Relaxed structures: Ta(110) on HfO2(001) (tetragonal zirconia structure)

The metal film is strained to fit the substrate, and the learned potential PET-MAD placed it. DFT then relaxed the substrate's upper half and the film's two nearest planes, with the rest of the film rigid.

The substrate's slab alone (24 Hf and 48 O atoms), relaxed in r2SCAN+rVV10:
72
Lattice="3.5686 7.1372 0 -7.1372 7.1372 0 0 0 29.6197" pbc="T T F"
O -1.844 3.571 5.5
O 1.724 3.571 5.5
O -5.413 7.14 5.5
O -1.844 7.14 5.5
O 1.724 7.14 5.5
O -1.844 10.708 5.5
Hf -0.062 3.571 6.439
Hf -3.631 7.139 6.439
Hf -0.063 7.139 6.439
Hf 3.506 7.139 6.439
Hf -3.631 10.708 6.439
Hf -0.062 10.708 6.439
O -0.059 1.786 7.374
O -3.628 5.355 7.374
O -0.059 5.355 7.374
O -3.628 8.924 7.374
O -0.059 8.924 7.374
O -3.628 12.492 7.374
O -1.828 3.57 8.092
O 1.741 3.57 8.092
O -5.396 7.139 8.092
O -1.828 7.139 8.092
O 1.741 7.139 8.092
O -1.828 10.707 8.092
Hf -1.78 1.786 9.068
Hf -5.349 5.355 9.068
Hf -1.78 5.355 9.068
Hf 1.788 5.355 9.068
Hf -5.349 8.923 9.068
Hf -1.78 8.923 9.068
O 0 1.784 10.091
O -3.569 5.353 10.091
O 0 5.353 10.091
O -3.569 8.921 10.091
O 0 8.921 10.091
O -3.569 12.49 10.091
O -1.798 3.574 10.713
O 1.771 3.565 10.713
O -5.365 7.136 10.714
O -1.795 7.134 10.711
O 1.767 7.132 10.719
O -1.8 10.708 10.716
Hf -3.562 3.564 11.693
Hf 0.006 3.552 11.694
Hf -7.132 7.141 11.692
Hf -3.557 7.144 11.691
Hf 0.003 7.138 11.704
Hf -3.564 10.697 11.699
O -0.387 1.78 12.617
O -0.143 5.34 12.629
O -3.734 5.359 12.636
O -3.924 8.914 12.63
O -0.357 8.925 12.625
O -3.733 12.49 12.636
O -2.121 3.573 13.469
O 1.459 3.552 13.464
O -5.698 7.144 13.475
O -2.091 7.131 13.455
O 1.435 7.136 13.488
O -2.12 10.701 13.463
Hf -1.746 1.788 14.356
Hf 1.151 5.341 14.384
Hf -2.423 5.353 14.385
Hf -5.302 8.918 14.366
Hf -1.739 8.918 14.352
Hf -2.419 12.487 14.378
O 0.004 1.795 15.281
O -0.606 5.337 15.298
O -4.175 5.352 15.297
O -3.554 8.91 15.289
O -0.002 8.943 15.283
O -4.173 12.463 15.302

The substrate's slab alone (24 Hf and 48 O atoms), relaxed in r2SCAN+rVV10:
72
Lattice="3.5686 7.1372 0 -7.1372 7.1372 0 0 0 29.6197" pbc="T T F"
O -1.844 3.571 5.5
O 1.724 3.571 5.5
O -5.413 7.14 5.5
O -1.844 7.14 5.5
O 1.724 7.14 5.5
O -1.844 10.708 5.5
Hf -0.062 3.571 6.439
Hf -3.631 7.139 6.439
Hf -0.063 7.139 6.439
Hf 3.506 7.139 6.439
Hf -3.631 10.708 6.439
Hf -0.062 10.708 6.439
O -0.059 1.786 7.374
O -3.628 5.355 7.374
O -0.059 5.355 7.374
O -3.628 8.924 7.374
O -0.059 8.924 7.374
O -3.628 12.492 7.374
O -1.828 3.57 8.092
O 1.741 3.57 8.092
O -5.396 7.139 8.092
O -1.828 7.139 8.092
O 1.741 7.139 8.092
O -1.828 10.707 8.092
Hf -1.78 1.786 9.068
Hf -5.349 5.355 9.068
Hf -1.78 5.355 9.068
Hf 1.788 5.355 9.068
Hf -5.349 8.923 9.068
Hf -1.78 8.923 9.068
O 0 1.784 10.091
O -3.569 5.353 10.091
O 0 5.353 10.091
O -3.569 8.921 10.091
O 0 8.921 10.091
O -3.569 12.49 10.091
O -1.785 3.568 10.707
O 1.784 3.568 10.707
O -5.353 7.137 10.707
O -1.785 7.137 10.707
O 1.784 7.137 10.707
O -1.785 10.705 10.707
Hf 0.002 3.564 11.695
Hf -3.566 7.133 11.695
Hf 0.002 7.133 11.695
Hf -3.566 10.701 11.695
Hf 0.002 10.701 11.695
Hf -3.566 14.27 11.695
O -0.025 1.78 12.658
O -3.594 5.348 12.658
O -0.025 5.348 12.658
O -3.594 8.917 12.658
O -0.025 8.917 12.658
O -3.594 12.486 12.658
O -1.825 3.564 13.403
O 1.744 3.564 13.403
O -5.393 7.132 13.403
O -1.825 7.132 13.403
O 1.744 7.132 13.403
O -1.824 10.701 13.403
Hf -1.835 5.348 14.329
Hf 1.733 5.348 14.329
Hf -5.404 8.917 14.329
Hf -1.835 8.917 14.329
Hf 1.733 8.917 14.329
Hf -1.835 12.485 14.329
O -0.048 1.78 15.264
O -3.616 5.348 15.264
O -0.048 5.348 15.264
O -3.616 8.917 15.264
O -0.048 8.917 15.264
O -3.616 12.485 15.264

The strained film alone (40 Ta atoms), relaxed in r2SCAN+rVV10:
40
Lattice="3.5686 7.1372 0 -7.1372 7.1372 0 0 0 29.6197" pbc="T T F"
Ta 0.975 2.709 17.55
Ta -1.523 4.137 17.55
Ta -4.021 5.564 17.55
Ta 1.332 5.564 17.55
Ta -6.519 6.992 17.55
Ta -1.166 6.992 17.55
Ta -3.664 8.419 17.55
Ta 1.689 8.419 17.55
Ta -0.809 9.846 17.55
Ta -3.307 11.274 17.55
Ta -0.453 1.993 19.803
Ta -2.951 3.42 19.803
Ta -0.096 4.848 19.803
Ta -2.594 6.275 19.803
Ta 2.759 6.275 19.803
Ta -5.092 7.703 19.803
Ta 0.261 7.703 19.803
Ta -2.237 9.13 19.803
Ta -4.735 10.557 19.803
Ta -1.881 11.985 19.803
Ta 0.976 2.703 22.124
Ta -1.522 4.13 22.124
Ta -4.02 5.558 22.124
Ta 1.333 5.558 22.124
Ta -6.518 6.985 22.124
Ta -1.165 6.985 22.124
Ta -3.663 8.413 22.124
Ta 1.69 8.413 22.124
Ta -0.808 9.84 22.124
Ta -3.306 11.267 22.124
Ta -0.451 1.989 24.454
Ta -2.949 3.417 24.454
Ta -0.095 4.844 24.454
Ta -2.593 6.271 24.454
Ta 2.76 6.271 24.454
Ta -5.091 7.699 24.454
Ta 0.262 7.699 24.454
Ta -2.236 9.126 24.454
Ta -4.734 10.554 24.454
Ta -1.879 11.981 24.454
